Relaxed point defects in Gd3Y13O24 (P1)

Each is one defect in a periodic cell, named by the atoms that it adds and removes. Nearby atoms may have rearranged, and its site needn't be the most stable one. Unless it was free, the lattice is the bulk crystal's, which may come from another functional.

One interstitial Se atom (Gd6O48SeY26, net moment 14 μB), relaxed in r2SCAN with the lattice free:
81
Lattice="6.1562 8.7352 -0.0346 -6.1606 4.4003 -7.6257 6.1548 -4.4561 22.8484" pbc="T T T"
Y -3.07 5.572 -5.284
O 0.749 10.739 -3.853
O -1.813 6.584 -3.698
O -3.725 4.403 -3.364
Se 4.104 10.059 -2.353
Gd -2.698 5.568 -1.697
Y 0.354 9.966 -1.662
O 0.68 7.678 -1.59
O -0.471 5.072 -1.534
Y 3.09 7.482 -1.378
O 2.498 9.604 -1.383
O -0.503 2.346 0.161
O 2.442 6.042 0.178
Y 0.175 6.408 0.223
Y -2.855 2.036 0.387
O 4.004 8.544 0.606
O 0.867 7.768 1.95
O 0.901 0.662 2.025
O -0.342 5.097 2.053
Y 3.072 7.194 2.131
Y 0.033 2.874 2.192
O 2.244 3.286 2.218
O -2.328 2.968 2.35
O 4.339 5.299 2.282
O 4.075 8.498 3.684
Y -0.006 6.537 3.761
Y 3.295 4.21 4.027
Y 0.165 -0.126 4.051
O 2.215 6.235 4.084
Y -2.676 1.898 4.276
O -0.348 2.057 4.303
O 2.217 3.121 5.74
Gd 3.474 7.34 5.673
O 4.334 5.145 5.832
O 5.713 7.743 6.061
Y 0.008 3.276 6.161
O 2.624 -0.238 7.555
Gd 3.09 4.343 7.591
O 2.462 6.64 7.611
O -0.564 1.701 7.717
O 4.07 2.307 7.945
O 0.867 4.224 8.11
O 7.097 6.186 8.127
Y 6.559 8.403 8.083
Y 3.485 0.767 9.511
O 3.94 5.032 9.599
Y 0.073 2.827 9.667
Y 3.071 7.206 9.755
O 5.282 7.617 9.835
O 1.279 0.873 9.876
Y 6.145 5.419 9.984
O 3.814 1.957 11.402
O 7.429 6.502 11.515
Y 3.273 4.188 11.622
Y 6.359 8.502 11.614
O 5.544 4.239 11.926
O 1.266 0.752 13.436
O 5.823 1.107 13.39
O 5.332 7.267 13.424
Y 3.488 1.202 13.524
Gd 6.569 5.48 13.533
O 3.838 -1.034 13.604
O 2.638 3.385 13.686
O 8.823 5.024 13.661
Gd 0.017 -0.061 15.229
O 5.676 4.137 15.155
Y 3.321 -2.383 15.352
Y 6.355 1.978 15.458
O 7.219 6.663 15.562
O 4.071 1.785 15.659
Y 3.474 4.017 15.698
O 3.999 -0.928 17.036
O 8.886 5.027 17.101
Y 6.533 5.083 17.062
O 6.897 2.887 17.513
Y 2.892 -2.021 18.567
O 7.193 -0.271 18.905
O 5.501 -2.467 19.155
Y 6.553 1.834 19.504
O 8.884 2.002 19.511
Gd 6.571 -1.43 20.953
